Relaxed structures from a DFT study of these cases:
- Si on Zr's site in Zr2Si (I4/mcm)
- Zr vacancy in Zr2Si (I4/mcm)
- Zr on Si's site in Zr2Si (I4/mcm)
- Si vacancy in Zr2Si (I4/mcm)
- interstitial Zr in Zr2Si (I4/mcm)
- interstitial Si in Zr2Si (I4/mcm)

They can include metastable forms and reference structures, such as a clean host or a free molecule. Learned potentials proposed many of the starting structures, and made any amorphous part.

A periodic cell (Si64Zr129), relaxed in r2SCAN:
193
Lattice="-13.2533 0 -10.6049 0 13.2533 -10.6049 0 -13.2533 -10.6049" pbc="T T T"
Si -13.189 0.099 -30.4
Si -13.225 0.011 -27.832
Zr -12.203 -4.356 -26.503
Zr -10.973 -1.033 -26.493
Zr -8.888 1.052 -26.496
Zr -12.203 2.274 -26.495
Si -9.937 -3.308 -25.174
Si -13.247 0.003 -25.174
Si -6.62 -0.002 -25.17
Si -9.942 3.32 -25.17
Zr -10.989 -5.58 -23.857
Zr -12.206 -2.266 -23.858
Zr -8.891 -1.043 -23.852
Zr -10.983 1.049 -23.852
Zr -4.354 1.043 -23.852
Zr -7.67 2.27 -23.851
Zr -12.217 4.367 -23.856
Zr -8.897 5.586 -23.852
Si -9.941 -3.314 -22.537
Si -6.621 -0.006 -22.532
Si -9.946 3.319 -22.532
Zr -12.187 -10.948 -21.21
Zr -10.988 -7.671 -21.21
Zr -8.908 -5.582 -21.21
Zr -12.211 -4.358 -21.21
Zr -5.611 -4.385 -21.21
Zr -7.674 -2.272 -21.21
Zr -4.362 -1.057 -21.21
Zr -10.984 -1.044 -21.21
Zr -8.892 1.048 -21.21
Zr -2.226 1.083 -21.21
Zr -12.212 2.266 -21.21
Zr -5.576 2.266 -21.21
Zr -7.674 4.364 -21.21
Zr -10.997 5.578 -21.21
Zr -8.857 7.714 -21.21
Zr -11.734 8.831 -21.21
Si -9.933 -9.931 -19.879
Si -6.662 -6.638 -19.859
Si -3.296 -3.37 -19.907
Si -9.941 -3.314 -19.883
Si -6.621 -0.006 -19.888
Si -9.946 3.319 -19.888
Si -3.309 3.315 -19.884
Si -6.625 6.631 -19.884
Si -9.841 10.004 -19.795
Zr -12.2 -8.888 -18.556
Zr -10.989 -5.58 -18.563
Zr -7.676 -4.363 -18.558
Zr -12.206 -2.266 -18.562
Zr -5.573 -2.277 -18.564
Zr -8.891 -1.043 -18.567
Zr -10.983 1.049 -18.567
Zr -4.354 1.043 -18.568
Zr -7.67 2.27 -18.569
Zr -12.217 4.367 -18.564
Zr -5.584 4.356 -18.567
Zr -8.897 5.586 -18.568
Zr -12.215 10.978 -18.588
Zr -10.952 -12.183 -18.534
Zr -7.678 -10.991 -18.546
Zr -5.608 -8.921 -18.524
Zr -8.914 -7.669 -18.547
Zr -4.405 -5.606 -18.509
Zr -2.253 -1.044 -18.514
Zr -1.038 2.299 -18.537
Zr -10.984 7.687 -18.514
Zr -7.641 8.902 -18.537
Zr -1.077 -4.39 -18.36
Si -9.938 -9.931 -17.214
Si -6.651 -6.638 -17.217
Si -9.937 -3.308 -17.245
Si -3.337 -3.318 -17.201
Si -13.247 0.003 -17.245
Si -6.62 -0.002 -17.249
Si -9.942 3.32 -17.249
Si -3.32 3.307 -17.238
Si -6.633 6.62 -17.238
Si -9.929 9.968 -17.227
Zr -5.583 -10.992 -15.894
Zr -7.678 -8.896 -15.894
Zr -10.985 -7.67 -15.9
Zr -4.375 -7.688 -15.9
Zr -8.9 -5.574 -15.897
Zr -2.281 -5.594 -15.885
Zr -12.203 -4.356 -15.916
Zr -5.591 -4.365 -15.9
Zr -7.666 -2.263 -15.925
Zr -1.043 -2.263 -15.898
Zr -10.973 -1.033 -15.927
Zr -4.357 -1.045 -15.915
Zr -2.26 1.04 -15.918
Zr -8.888 1.052 -15.924
Zr -12.203 2.274 -15.925
Zr -5.583 2.262 -15.921
Zr -1.051 4.349 -15.915
Zr -7.678 4.357 -15.921
Zr -10.985 5.583 -15.915
Zr -4.375 5.565 -15.915
Zr -8.9 7.679 -15.918
Zr -2.281 7.659 -15.93
Zr -5.591 8.888 -15.915
Zr -7.666 10.991 -15.89
Si -3.32 -9.946 -14.577
Si -6.633 -6.634 -14.577
Si -0.002 -6.632 -14.575
Si -9.929 -3.285 -14.588
Si -3.319 -3.315 -14.575
Si -13.225 0.011 -14.588
Si -6.618 0.002 -14.601
Si -9.938 3.322 -14.601
Si -3.325 3.289 -14.598
Si -6.651 6.615 -14.598
Si -0.004 6.603 -14.614
Si -3.337 9.936 -14.614
Zr -1.077 8.863 -13.455
Zr -10.984 -5.566 -13.3
Zr -7.641 -4.352 -13.278
Zr -5.575 -2.26 -13.258
Zr -8.87 -1.012 -13.28
Zr -2.266 -1.049 -13.252
Zr -4.356 1.026 -13.268
Zr -10.952 1.07 -13.28
Zr -7.678 2.262 -13.269
Zr -1.05 2.264 -13.256
Zr -5.608 4.332 -13.291
Zr -12.2 4.365 -13.258
Zr -2.292 5.535 -13.306
Zr -8.914 5.584 -13.268
Zr -4.405 7.648 -13.306
Zr -7.676 8.89 -13.256
Zr -5.573 10.976 -13.251
Zr -5.584 -8.897 -13.247
Zr -2.271 -7.674 -13.25
Zr -4.361 -5.584 -13.25
Zr -1.043 -4.357 -13.244
Zr -12.215 -2.276 -13.227
Si -9.841 -3.249 -12.02
Si -13.189 0.099 -12.02
Si -3.324 3.278 -11.956
Si -6.662 6.616 -11.956
Si -3.309 -9.938 -11.931
Si -6.625 -6.622 -11.931
Si 0 -6.627 -11.93
Si -3.314 -3.313 -11.93
Si -6.617 0.007 -11.936
Si -0.001 -0.001 -11.932
Si -9.933 3.323 -11.936
Si -0.056 6.644 -11.907
Si -3.296 9.884 -11.907
Zr -1.044 -8.886 -10.605
Zr -4.358 -7.672 -10.605
Zr -2.267 -5.581 -10.605
Zr -5.572 -4.357 -10.605
Zr -1.044 -2.271 -10.605
Zr -7.634 -2.248 -10.605
Zr -10.965 -1.025 -10.605
Zr -4.358 -1.048 -10.605
Zr -2.269 1.032 -10.605
Zr -8.879 1.061 -10.605
Zr -5.586 2.254 -10.605
Zr -1.072 4.329 -10.605
Zr -7.686 4.354 -10.605
Zr -4.521 5.419 -10.605
Zr -2.713 7.227 -10.605
Zr -0.96 8.98 -10.605
Zr -1.109 11.459 -10.605
Si 0 -6.627 -9.28
Si -3.314 -3.313 -9.28
Si -6.617 0.007 -9.274
Si -0.001 -0.001 -9.278
Si -3.324 3.278 -9.254
Si -0.056 6.644 -9.302
Zr -2.271 -7.674 -7.96
Zr -4.361 -5.584 -7.96
Zr -1.043 -4.357 -7.966
Zr -5.575 -2.26 -7.952
Zr -2.266 -1.049 -7.958
Zr -1.05 2.264 -7.953
Zr -8.87 -1.012 -7.93
Zr -4.356 1.026 -7.942
Zr -2.292 5.535 -7.904
Si -0.002 -6.632 -6.635
Si -3.319 -3.315 -6.635
Si -6.618 0.002 -6.609
Si -3.325 3.289 -6.612
Si -0.004 6.603 -6.596
Zr -1.043 -2.263 -5.311
Zr -4.357 -1.045 -5.295
Zr -2.26 1.04 -5.292
Zr -1.051 4.349 -5.295
Zr -2.253 -1.044 -2.695
Zr -1.038 2.299 -2.673

A periodic cell (Si65Zr128), relaxed in r2SCAN:
193
Lattice="-13.2533 0 -10.6049 0 13.2533 -10.6049 0 -13.2533 -10.6049" pbc="T T T"
Si -13.246 -0.012 -30.492
Zr -10.986 1.039 -29.167
Zr -12.206 -2.279 -29.109
Si -13.251 -0.001 -27.826
Zr -12.208 -4.37 -26.476
Zr -10.98 -1.047 -26.504
Zr -8.897 1.046 -26.507
Zr -12.209 2.27 -26.512
Si -9.928 -3.313 -25.171
Si -13.251 0 -25.182
Si -6.624 0.002 -25.183
Si -9.941 3.317 -25.185
Si -13.246 6.639 -25.183
Zr -12.207 -8.896 -23.851
Zr -12.206 -2.271 -23.856
Zr -8.887 -1.043 -23.857
Zr -10.984 1.049 -23.862
Zr -7.672 2.268 -23.86
Zr -12.206 4.366 -23.856
Zr -8.901 5.587 -23.856
Zr -10.983 -5.586 -23.85
Zr -11.03 7.727 -23.818
Si -9.933 -3.313 -22.535
Si -6.617 0 -22.536
Si -9.934 3.313 -22.538
Si -12.36 9.94 -22.535
Zr -12.206 -10.993 -21.215
Zr -10.984 -7.675 -21.209
Zr -8.887 -5.584 -21.214
Zr -12.206 -4.356 -21.215
Zr -5.565 -4.361 -21.211
Zr -7.658 -2.27 -21.219
Zr -10.983 -1.041 -21.221
Zr -4.345 -1.048 -21.213
Zr -8.888 1.042 -21.214
Zr -2.263 1.047 -21.218
Zr -12.207 2.269 -21.22
Zr -5.578 2.269 -21.209
Zr -7.671 4.361 -21.207
Zr -10.988 5.536 -21.195
Zr -8.876 7.654 -21.189
Zr -12.06 8.535 -20.703
Si -9.941 -9.944 -19.886
Si -13.251 -6.626 -19.888
Si -6.624 -6.629 -19.888
Si -9.928 -3.313 -19.9
Si -3.301 -3.317 -19.872
Si -6.612 0.001 -19.894
Si -9.929 3.307 -19.881
Si -3.31 3.312 -19.884
Si -6.619 6.625 -19.874
Si -9.891 9.942 -19.798
Zr -7.68 -10.989 -18.559
Zr -12.209 -8.896 -18.559
Zr -5.597 -8.896 -18.56
Zr -8.897 -7.673 -18.564
Zr -10.98 -5.58 -18.567
Zr -4.361 -5.582 -18.558
Zr -7.658 -4.36 -18.574
Zr -12.208 -2.257 -18.595
Zr -5.572 -2.266 -18.564
Zr -8.874 -1.041 -18.584
Zr -4.348 1.046 -18.561
Zr -10.983 1.06 -18.58
Zr -7.658 2.27 -18.567
Zr -1.041 2.262 -18.561
Zr -5.573 4.359 -18.555
Zr -1.065 -4.392 -18.497
Zr -2.263 -1.048 -18.546
Zr -12.201 4.314 -18.525
Zr -8.865 5.559 -18.54
Zr -7.649 8.891 -18.532
Zr -8.894 12.21 -18.542
Zr -10.944 7.586 -18.411
Si -9.916 -3.311 -17.272
Si -9.944 -9.94 -17.233
Si -13.251 -6.625 -17.245
Si -6.63 -6.626 -17.237
Si -3.319 -3.312 -17.217
Si -6.613 0.003 -17.246
Si -9.917 3.313 -17.233
Si -3.305 3.313 -17.233
Si -6.613 6.623 -17.22
Si -9.916 9.938 -17.194
Zr -10.944 -0.96 -16.055
Zr -12.206 -4.347 -15.962
Zr -5.597 -10.984 -15.906
Zr -7.68 -8.891 -15.907
Zr -10.986 -7.665 -15.904
Zr -4.376 -7.67 -15.898
Zr -8.894 -5.583 -15.924
Zr -2.28 -5.591 -15.884
Zr -5.584 -4.362 -15.905
Zr -7.649 -2.264 -15.934
Zr -1.042 -2.273 -15.894
Zr -4.356 -1.045 -15.906
Zr -2.265 1.046 -15.907
Zr -8.865 1.068 -15.926
Zr -12.201 2.312 -15.941
Zr -5.573 2.268 -15.911
Zr -7.658 4.357 -15.899
Zr -1.041 4.364 -15.905
Zr -10.983 5.567 -15.886
Zr -4.348 5.581 -15.905
Zr -8.874 7.668 -15.882
Zr -2.263 7.675 -15.92
Zr -5.572 8.893 -15.902
Zr -7.658 10.986 -15.892
Si -9.891 -3.316 -14.668
Si -3.339 -9.934 -14.576
Si -6.637 -6.625 -14.578
Si -0.009 -6.642 -14.561
Si -3.319 -3.313 -14.575
Si -6.619 0.002 -14.592
Si -9.929 3.32 -14.585
Si -3.31 3.314 -14.582
Si -6.612 6.626 -14.572
Si -3.301 9.943 -14.594
Zr -12.06 -1.908 -13.763
Zr -4.361 -12.203 -13.255
Zr -1.067 -10.946 -13.251
Zr -4.368 -5.579 -13.252
Zr -7.689 -4.367 -13.256
Zr -1.046 -4.36 -13.25
Zr -5.589 -2.269 -13.258
Zr -8.876 -1.028 -13.277
Zr -2.271 -1.045 -13.256
Zr -4.36 1.044 -13.26
Zr -10.988 1.091 -13.271
Zr -7.671 2.265 -13.259
Zr -1.047 2.268 -13.261
Zr -5.578 4.358 -13.257
Zr -8.888 5.585 -13.252
Zr -4.345 7.674 -13.253
Zr -1.064 8.884 -13.291
Zr -5.565 10.988 -13.255
Zr -5.592 -8.892 -13.25
Zr -2.279 -7.673 -13.245
Zr -2.263 5.58 -13.248
Zr -7.658 8.896 -13.247
Si -3.323 -9.937 -11.923
Si -6.631 -6.627 -11.928
Si -0.003 -6.629 -11.924
Si -9.914 -3.313 -11.931
Si -3.319 -3.313 -11.931
Si -6.631 0 -11.933
Si -0.003 0.003 -11.937
Si -9.934 3.314 -11.928
Si -3.323 3.31 -11.938
Si -6.617 6.626 -11.93
Si -0.002 6.6 -11.897
Si -3.282 9.94 -11.931
Zr -1.047 -8.894 -10.601
Zr -4.36 -7.67 -10.601
Zr -2.271 -5.582 -10.605
Zr -5.589 -4.358 -10.604
Zr -7.689 -2.259 -10.605
Zr -1.046 -2.266 -10.611
Zr -11.03 -1.1 -10.648
Zr -4.368 -1.048 -10.609
Zr -8.901 1.039 -10.61
Zr -2.279 1.046 -10.616
Zr -5.592 2.266 -10.611
Zr -1.067 4.32 -10.61
Zr -7.672 4.359 -10.606
Zr -4.361 5.577 -10.606
Zr -2.252 7.659 -10.565
Zr -1.064 10.996 -10.571
Si -3.319 -3.313 -9.286
Si -6.637 -0.001 -9.284
Si -0.009 0.016 -9.3
Si -3.339 3.307 -9.285
Si -0.089 6.469 -9.155
Zr -2.265 -7.673 -7.954
Zr -4.356 -5.582 -7.955
Zr -1.042 -4.354 -7.967
Zr -5.584 -2.265 -7.956
Zr -2.28 -1.036 -7.977
Zr -4.376 1.044 -7.963
Zr -1.071 2.282 -7.976
Zr -2.314 5.551 -7.918
Si -0.023 0.052 -6.678
Si -3.319 -3.315 -6.644
Si -6.63 0 -6.624
Si -3.345 3.313 -6.628
Si -0.023 6.575 -6.578
Zr -1.065 -2.235 -5.364
Zr -4.361 -1.044 -5.303
Zr -2.314 1.076 -5.338
Zr -1.071 4.344 -5.281
Si -0.089 0.158 -4.101
Zr -2.252 -1.032 -2.692
Si -0.002 0.027 -1.359

A periodic cell (Si65Zr128), relaxed in r2SCAN:
193
Lattice="-13.2533 0 -10.6049 0 13.2533 -10.6049 0 -13.2533 -10.6049" pbc="T T T"
Si -13.212 0.085 -30.43
Si -13.237 0.014 -27.837
Zr -12.208 -4.354 -26.52
Zr -10.977 -1.037 -26.503
Zr -8.889 1.051 -26.5
Zr -12.206 2.274 -26.499
Si -9.939 -3.31 -25.183
Si -13.25 0.001 -25.183
Si -6.622 -0.002 -25.176
Si -9.942 3.318 -25.176
Zr -10.991 -5.577 -23.865
Zr -12.208 -2.268 -23.864
Zr -8.891 -1.045 -23.856
Zr -10.985 1.049 -23.856
Zr -4.355 1.045 -23.854
Zr -7.671 2.269 -23.852
Zr -12.214 4.352 -23.864
Zr -8.895 5.585 -23.854
Si -9.943 -3.312 -22.538
Si -13.252 -0.003 -22.538
Si -6.62 -0.005 -22.53
Si -9.945 3.32 -22.53
Zr -12.197 -10.945 -21.21
Zr -10.989 -7.669 -21.21
Zr -8.909 -5.581 -21.21
Zr -12.208 -4.355 -21.21
Zr -5.597 -4.391 -21.21
Zr -7.675 -2.271 -21.21
Zr -4.342 -1.062 -21.21
Zr -10.984 -1.044 -21.21
Zr -8.891 1.049 -21.21
Zr -2.244 1.082 -21.21
Zr -12.211 2.265 -21.21
Zr -5.575 2.267 -21.21
Zr -7.673 4.365 -21.21
Zr -11.002 5.598 -21.21
Zr -8.858 7.696 -21.21
Zr -11.862 8.869 -21.21
Si -9.938 -9.931 -19.879
Si -6.666 -6.639 -19.859
Si -3.313 -3.353 -19.915
Si -9.943 -3.312 -19.882
Si -13.252 -0.003 -19.882
Si -6.62 -0.005 -19.89
Si -9.945 3.32 -19.89
Si -3.31 3.32 -19.882
Si -6.62 6.63 -19.882
Si -9.855 9.981 -19.826
Zr -12.204 -8.884 -18.554
Zr -10.991 -5.577 -18.555
Zr -7.678 -4.363 -18.559
Zr -12.208 -2.268 -18.556
Zr -5.588 -2.274 -18.556
Zr -8.891 -1.045 -18.564
Zr -10.985 1.049 -18.564
Zr -4.355 1.045 -18.565
Zr -7.671 2.269 -18.567
Zr -12.214 4.352 -18.556
Zr -5.583 4.357 -18.564
Zr -8.895 5.585 -18.565
Zr -12.188 11.005 -18.574
Zr -10.963 -12.189 -18.541
Zr -7.68 -10.994 -18.548
Zr -5.609 -8.923 -18.528
Zr -8.915 -7.67 -18.546
Zr -4.396 -5.605 -18.52
Zr -1.076 -4.39 -18.549
Zr -2.256 -1.048 -18.548
Zr -1.039 2.298 -18.546
Zr -10.988 7.684 -18.548
Zr -7.642 8.901 -18.546
Si -9.942 -9.932 -17.216
Si -6.647 -6.638 -17.221
Si -9.939 -3.31 -17.236
Si -3.315 -3.331 -17.225
Si -13.25 0.001 -17.236
Si -6.622 -0.002 -17.244
Si -9.942 3.318 -17.244
Si -3.318 3.31 -17.237
Si -6.629 6.622 -17.237
Si -9.926 9.956 -17.232
Zr -5.583 -10.992 -15.896
Zr -7.679 -8.896 -15.896
Zr -10.99 -7.666 -15.895
Zr -4.37 -7.684 -15.906
Zr -8.899 -5.577 -15.899
Zr -2.279 -5.592 -15.897
Zr -12.208 -4.354 -15.9
Zr -5.585 -4.364 -15.906
Zr -7.666 -2.266 -15.921
Zr -1.04 -2.268 -15.915
Zr -4.352 -1.05 -15.92
Zr -10.977 -1.037 -15.917
Zr -2.264 1.041 -15.916
Zr -8.889 1.051 -15.92
Zr -12.206 2.274 -15.921
Zr -5.583 2.261 -15.919
Zr -7.679 4.357 -15.919
Zr -1.051 4.355 -15.909
Zr -10.99 5.588 -15.92
Zr -4.37 5.57 -15.909
Zr -8.899 7.676 -15.916
Zr -2.279 7.661 -15.918
Zr -5.585 8.889 -15.909
Zr -7.666 10.987 -15.894
Si -3.318 -9.943 -14.578
Si -6.629 -6.631 -14.578
Si -0.003 -6.625 -14.59
Si -9.926 -3.297 -14.583
Si -3.311 -3.316 -14.59
Si -13.237 0.014 -14.583
Si -6.618 -0.002 -14.599
Si -9.942 3.321 -14.599
Si -3.324 3.293 -14.594
Si -6.647 6.616 -14.594
Si -0.018 6.625 -14.59
Si -3.315 9.922 -14.59
Zr -1.039 -10.955 -13.269
Zr -5.583 -8.897 -13.25
Zr -2.269 -7.669 -13.256
Zr -10.988 -5.569 -13.266
Zr -4.355 -5.582 -13.256
Zr -7.642 -4.352 -13.269
Zr -1.042 -4.355 -13.26
Zr -5.57 -2.264 -13.261
Zr -2.263 -1.051 -13.26
Zr -8.876 -1.023 -13.274
Zr -4.357 1.025 -13.269
Zr -10.963 1.064 -13.274
Zr -7.68 2.26 -13.266
Zr -1.05 2.262 -13.256
Zr -5.609 4.331 -13.287
Zr -12.204 4.37 -13.261
Zr -2.292 5.544 -13.295
Zr -8.915 5.583 -13.269
Zr -4.396 7.648 -13.295
Zr -7.678 8.89 -13.256
Zr -1.076 8.864 -13.265
Zr -5.588 10.979 -13.259
Zr -12.188 -2.248 -13.241
Si -9.855 -3.272 -11.989
Si -13.212 0.085 -11.989
Si -3.326 3.274 -11.956
Si -6.666 6.614 -11.956
Si -3.31 -9.934 -11.932
Si -6.62 -6.624 -11.932
Si -0.001 -6.622 -11.929
Si -3.309 -3.314 -11.929
Si -6.618 0.002 -11.936
Si -9.938 3.322 -11.936
Si -0.04 6.627 -11.9
Si -3.313 9.9 -11.9
Zr -1.045 -8.88 -10.605
Zr -4.356 -7.669 -10.605
Zr -2.265 -5.579 -10.605
Zr -5.566 -4.359 -10.605
Zr -7.631 -2.257 -10.605
Zr -1.042 -2.268 -10.605
Zr -10.969 -1.029 -10.605
Zr -4.356 -1.049 -10.605
Zr -2.267 1.031 -10.605
Zr -8.885 1.055 -10.605
Zr -5.587 2.252 -10.605
Zr -1.078 4.343 -10.605
Zr -7.688 4.353 -10.605
Zr -4.519 5.421 -10.605
Zr -2.718 7.222 -10.605
Si -1.053 8.887 -10.605
Zr -1.071 11.331 -10.605
Si -0.001 -6.622 -9.281
Si -3.309 -3.314 -9.281
Si -6.618 0.002 -9.274
Si -3.326 3.274 -9.254
Si -0.04 6.627 -9.31
Zr -2.269 -7.669 -7.954
Zr -4.355 -5.582 -7.954
Zr -2.263 -1.051 -7.95
Zr -1.05 2.262 -7.954
Zr -1.042 -4.355 -7.95
Zr -5.57 -2.264 -7.949
Zr -8.876 -1.023 -7.936
Zr -4.357 1.025 -7.941
Zr -2.292 5.544 -7.915
Si -0.003 -6.625 -6.619
Si -3.311 -3.316 -6.619
Si -6.618 -0.002 -6.611
Si -3.324 3.293 -6.616
Si -0.018 6.625 -6.62
Zr -1.04 -2.268 -5.295
Zr -4.352 -1.05 -5.29
Zr -2.264 1.041 -5.294
Zr -1.051 4.355 -5.301
Zr -2.256 -1.048 -2.662

A periodic cell (Si64Zr127, net moment 1.8 μB), relaxed in r2SCAN:
191
Lattice="-13.2533 0 -10.6049 0 13.2533 -10.6049 0 -13.2533 -10.6049" pbc="T T T"
Zr -12.208 -4.36 -26.506
Zr -10.986 -1.046 -26.512
Zr -8.897 1.043 -26.514
Zr -12.211 2.271 -26.511
Si -9.939 -3.314 -25.186
Si -6.627 0 -25.188
Si -9.94 3.312 -25.188
Zr -10.984 -5.583 -23.861
Zr -12.207 -2.267 -23.861
Zr -8.894 -1.046 -23.861
Zr -10.986 1.046 -23.861
Zr -7.673 2.267 -23.861
Zr -12.205 4.375 -23.861
Si -9.939 -3.314 -22.536
Si -6.627 0 -22.534
Si -9.94 3.312 -22.534
Zr -12.211 -10.994 -21.214
Zr -10.985 -7.677 -21.214
Zr -8.891 -5.583 -21.213
Zr -12.208 -4.36 -21.216
Zr -5.572 -4.357 -21.212
Zr -7.669 -2.271 -21.211
Zr -10.986 -1.046 -21.21
Zr -4.36 -1.047 -21.207
Zr -8.897 1.043 -21.208
Zr -2.272 1.043 -21.206
Zr -12.211 2.271 -21.211
Zr -5.583 2.268 -21.208
Zr -7.672 4.357 -21.208
Zr -10.987 5.58 -21.207
Zr -8.897 7.668 -21.206
Zr -12.201 8.876 -21.163
Si -9.941 -9.945 -19.89
Si -6.623 -6.626 -19.888
Si -9.937 -3.317 -19.887
Si -3.312 -3.311 -19.877
Si -6.63 -0.002 -19.882
Si -0.008 0.007 -19.878
Si -9.942 3.31 -19.882
Si -3.314 3.313 -19.883
Si -13.251 6.628 -19.877
Si -6.627 6.625 -19.883
Si -9.933 9.932 -19.878
Zr -10.99 -12.214 -18.569
Zr -12.208 -8.896 -18.56
Zr -8.891 -7.678 -18.562
Zr -10.981 -5.585 -18.563
Zr -4.358 -5.58 -18.556
Zr -7.668 -4.361 -18.562
Zr -1.047 -4.36 -18.556
Zr -5.582 -2.269 -18.557
Zr -2.271 -1.041 -18.554
Zr -4.364 1.049 -18.555
Zr -7.674 2.266 -18.556
Zr -1.048 2.272 -18.555
Zr -12.208 4.358 -18.557
Zr -5.582 4.358 -18.556
Zr -8.891 5.576 -18.555
Zr -10.981 7.669 -18.554
Zr -7.668 8.892 -18.555
Zr -12.207 10.986 -18.573
Zr -12.207 -2.267 -18.544
Zr -8.901 -1.05 -18.548
Zr -10.99 1.039 -18.548
Si -9.942 -9.943 -17.235
Si -13.251 -6.625 -17.24
Si -6.627 -6.628 -17.234
Si -9.933 -3.321 -17.239
Si -3.315 -3.313 -17.228
Si -6.631 -0.001 -17.228
Si -0.003 0.003 -17.231
Si -9.941 3.308 -17.228
Si -3.313 3.317 -17.23
Si -6.623 6.627 -17.23
Si -9.937 9.937 -17.231
Zr -12.201 -4.377 -15.954
Zr -5.583 -10.985 -15.91
Zr -7.672 -8.897 -15.91
Zr -10.987 -7.673 -15.91
Zr -4.359 -7.672 -15.907
Zr -8.897 -5.586 -15.912
Zr -2.27 -5.583 -15.903
Zr -5.584 -4.36 -15.905
Zr -7.68 -2.271 -15.903
Zr -1.047 -2.268 -15.902
Zr -11.01 -1.07 -15.898
Zr -4.363 -1.045 -15.903
Zr -8.909 1.031 -15.9
Zr -2.269 1.049 -15.904
Zr -12.211 2.26 -15.903
Zr -5.58 2.27 -15.906
Zr -7.67 4.359 -15.906
Zr -1.044 4.368 -15.906
Zr -10.985 5.577 -15.903
Zr -4.352 5.588 -15.904
Zr -8.891 7.671 -15.904
Zr -2.254 7.686 -15.907
Zr -5.572 8.896 -15.906
Zr -7.669 10.983 -15.906
Si -3.314 -9.942 -14.582
Si -6.629 -6.627 -14.582
Si 0.001 -6.63 -14.579
Si -9.965 -3.316 -14.576
Si -3.316 -3.312 -14.579
Si -6.626 0.001 -14.583
Si -0.001 0.001 -14.581
Si -9.939 3.314 -14.583
Si -3.31 3.319 -14.579
Si -6.62 6.63 -14.579
Si 0 6.652 -14.571
Si -3.288 9.94 -14.571
Zr -4.362 -12.204 -13.256
Zr -5.583 -8.897 -13.256
Zr -8.891 -7.676 -13.256
Zr -2.268 -7.674 -13.256
Zr -10.976 -5.59 -13.256
Zr -4.361 -5.582 -13.256
Zr -7.698 -4.36 -13.256
Zr -1.047 -4.36 -13.256
Zr -5.591 -2.269 -13.256
Zr -8.874 -1.051 -13.256
Zr -2.269 -1.044 -13.256
Zr -10.991 1.066 -13.256
Zr -4.358 1.05 -13.256
Zr -7.675 2.265 -13.256
Zr -1.043 2.273 -13.256
Zr -12.209 4.349 -13.256
Zr -5.58 4.36 -13.256
Zr -8.89 5.582 -13.256
Zr -2.259 5.594 -13.256
Zr -4.346 7.681 -13.256
Zr -7.667 8.897 -13.256
Zr -0.977 8.963 -13.256
Zr -5.565 10.988 -13.256
Si -3.314 -9.942 -11.93
Si -6.629 -6.627 -11.93
Si 0.001 -6.63 -11.933
Si -9.965 -3.316 -11.937
Si -3.316 -3.312 -11.933
Si -6.626 0.001 -11.93
Si -0.001 0.001 -11.931
Si -9.939 3.314 -11.93
Si -3.31 3.319 -11.933
Si -6.62 6.63 -11.933
Si 0 6.652 -11.942
Si -3.288 9.94 -11.942
Zr -1.046 -8.897 -10.607
Zr -4.359 -7.672 -10.605
Zr -2.27 -5.583 -10.609
Zr -5.584 -4.36 -10.607
Zr -7.68 -2.271 -10.609
Zr -1.047 -2.268 -10.611
Zr -11.01 -1.07 -10.614
Zr -4.363 -1.045 -10.609
Zr -8.909 1.031 -10.612
Zr -2.269 1.049 -10.608
Zr -5.58 2.27 -10.607
Zr -7.67 4.359 -10.607
Zr -1.044 4.368 -10.607
Zr -4.352 5.588 -10.608
Zr -2.254 7.686 -10.605
Zr -1.064 10.992 -10.558
Si 0.001 -6.628 -9.284
Si -3.315 -3.313 -9.284
Si -6.631 -0.001 -9.285
Si -0.003 0.003 -9.282
Si -3.313 3.317 -9.283
Zr -2.267 -7.672 -7.956
Zr -4.358 -5.58 -7.956
Zr -1.047 -4.36 -7.957
Zr -5.582 -2.269 -7.956
Zr -8.901 -1.05 -7.964
Zr -2.271 -1.041 -7.958
Zr -4.364 1.049 -7.957
Zr -7.674 2.266 -7.957
Zr -1.048 2.272 -7.957
Zr -5.582 4.358 -7.956
Zr -2.267 5.582 -7.951
Si -3.312 -3.311 -6.635
Si -6.63 -0.002 -6.63
Si -0.008 0.007 -6.634
Si -3.314 3.313 -6.629
Si 0.001 6.625 -6.623
Zr -1.064 -2.261 -5.349
Zr -4.36 -1.047 -5.305
Zr -2.272 1.043 -5.307
Zr -1.046 4.356 -5.3
Si -0.002 -0.025 -3.971
Zr -2.277 -1.036 -2.651
Zr -1.047 2.242 -2.651
Si -0.002 -0.025 -1.332
